Relaxed structures: Fm-3m Ag(100) on I4/mmm Hf3Te2(001)

8 cells of Ag(100) on 5 of Hf3Te2(001), with [010] along [2-10]; the film is strained by +0.8% and +0.8% in the plane and −1.1% along its normal. The learned potential PET-MAD placed the film on the substrate, for up to three pairs of terminations. DFT then relaxed up to 6 Å on each side of the interface, with the rest of the substrate held and the rest of the film rigid, and the same atoms of each slab alone.

The interface (Ag48Hf30Te20), relaxed in r2SCAN+rVV10:
98
Lattice="3.6801 7.3601 0 -7.3601 3.6801 0 0 0 40.96" pbc="T T F"
Te -1.835 1.838 6.608
Te -5.515 5.519 6.608
Te -1.835 5.519 6.608
Te 1.845 5.519 6.608
Te -1.835 9.198 6.608
Hf -7.358 3.678 7.93
Hf -3.678 3.678 7.93
Hf 0.002 3.678 7.93
Hf -3.678 7.358 7.93
Hf 0.002 7.358 7.93
Hf -1.838 1.838 9.614
Hf -5.518 5.518 9.614
Hf -1.838 5.518 9.614
Hf 1.842 5.518 9.614
Hf -1.838 9.198 9.614
Hf 0 0 11.314
Hf -3.68 3.68 11.314
Hf 0 3.68 11.314
Hf -3.68 7.36 11.314
Hf 0 7.36 11.314
Te -1.84 1.84 12.629
Te -5.52 5.52 12.629
Te -1.84 5.52 12.629
Te 1.84 5.52 12.629
Te -1.84 9.2 12.629
Te 0 0 15.712
Te -3.68 3.68 15.712
Te 0 3.68 15.712
Te -3.68 7.36 15.712
Te 0 7.36 15.712
Hf -1.84 1.84 17.026
Hf -5.52 5.52 17.026
Hf -1.84 5.52 17.026
Hf 1.84 5.52 17.026
Hf -1.84 9.2 17.026
Hf -3.681 3.683 18.723
Hf 0.002 3.678 18.739
Hf -3.677 7.357 18.718
Hf 0.002 7.363 18.72
Hf 3.676 7.358 18.722
Hf -1.841 1.845 20.416
Hf -5.522 5.518 20.416
Hf -1.834 5.519 20.415
Hf 1.841 5.516 20.414
Hf -1.839 9.202 20.405
Te -3.679 7.348 21.739
Te 0.011 7.36 21.746
Te -3.676 3.693 21.756
Te 0.005 3.675 21.805
Te 3.665 7.363 21.75
Ag -1.066 1.795 24.363
Ag -4.785 3.654 24.442
Ag -1.986 4.585 24.366
Ag 0.793 5.513 24.367
Ag -5.631 6.406 24.365
Ag -2.848 7.331 24.474
Ag -0.141 8.301 24.461
Ag -3.821 10.042 24.454
Ag -2.863 2.733 26.41
Ag -0.138 3.651 26.383
Ag -6.573 4.605 26.409
Ag -3.82 5.489 26.415
Ag -1.054 6.378 26.415
Ag 1.708 7.333 26.414
Ag -4.769 8.255 26.414
Ag -1.971 9.179 26.442
Ag -1.049 1.813 28.428
Ag -4.729 3.654 28.424
Ag -1.975 4.567 28.428
Ag 0.781 5.492 28.429
Ag -5.656 6.418 28.428
Ag -2.899 7.332 28.419
Ag -0.132 8.248 28.421
Ag -3.814 10.098 28.422
Ag -2.894 2.733 30.448
Ag -0.134 3.653 30.448
Ag -6.574 4.573 30.448
Ag -3.814 5.493 30.448
Ag -1.054 6.413 30.448
Ag 1.706 7.333 30.448
Ag -4.734 8.253 30.448
Ag -1.974 9.173 30.448
Ag -1.058 1.811 32.475
Ag -4.738 3.651 32.475
Ag -1.978 4.571 32.475
Ag 0.782 5.491 32.475
Ag -5.658 6.411 32.475
Ag -2.898 7.331 32.475
Ag -0.138 8.251 32.475
Ag -3.818 10.091 32.475
Ag -2.899 2.732 34.459
Ag -0.139 3.652 34.459
Ag -6.579 4.572 34.459
Ag -3.819 5.492 34.459
Ag -1.059 6.412 34.459
Ag 1.701 7.332 34.459
Ag -4.739 8.252 34.459
Ag -1.979 9.172 34.459

The strained slab of Fm-3m Ag(100) alone (Ag48), relaxed in r2SCAN+rVV10:
48
Lattice="3.6801 7.3601 0 -7.3601 3.6801 0 0 0 23.04" pbc="T T F"
Ag -1.052 1.813 6.519
Ag -4.732 3.653 6.519
Ag -1.972 4.573 6.519
Ag 0.788 5.493 6.519
Ag -5.652 6.413 6.519
Ag -2.892 7.333 6.519
Ag -0.132 8.253 6.519
Ag -3.812 10.093 6.519
Ag -2.892 2.733 8.507
Ag -0.132 3.653 8.507
Ag -6.572 4.573 8.507
Ag -3.812 5.493 8.507
Ag -1.052 6.413 8.507
Ag 1.709 7.333 8.507
Ag -4.732 8.253 8.507
Ag -1.972 9.173 8.507
Ag -1.05 1.812 10.509
Ag -4.731 3.652 10.509
Ag -1.971 4.572 10.509
Ag 0.789 5.492 10.509
Ag -5.651 6.412 10.509
Ag -2.891 7.332 10.509
Ag -0.131 8.253 10.509
Ag -3.811 10.093 10.509
Ag -2.889 2.732 12.529
Ag -0.129 3.652 12.529
Ag -6.569 4.573 12.529
Ag -3.81 5.492 12.529
Ag -1.049 6.412 12.529
Ag 1.711 7.332 12.529
Ag -4.729 8.253 12.529
Ag -1.969 9.173 12.529
Ag -1.053 1.81 14.556
Ag -4.733 3.65 14.556
Ag -1.973 4.57 14.556
Ag 0.787 5.49 14.556
Ag -5.653 6.41 14.556
Ag -2.893 7.33 14.556
Ag -0.133 8.25 14.556
Ag -3.813 10.09 14.556
Ag -2.895 2.732 16.54
Ag -0.134 3.652 16.54
Ag -6.575 4.572 16.54
Ag -3.815 5.492 16.54
Ag -1.055 6.412 16.54
Ag 1.706 7.332 16.54
Ag -4.735 8.252 16.54
Ag -1.974 9.172 16.54
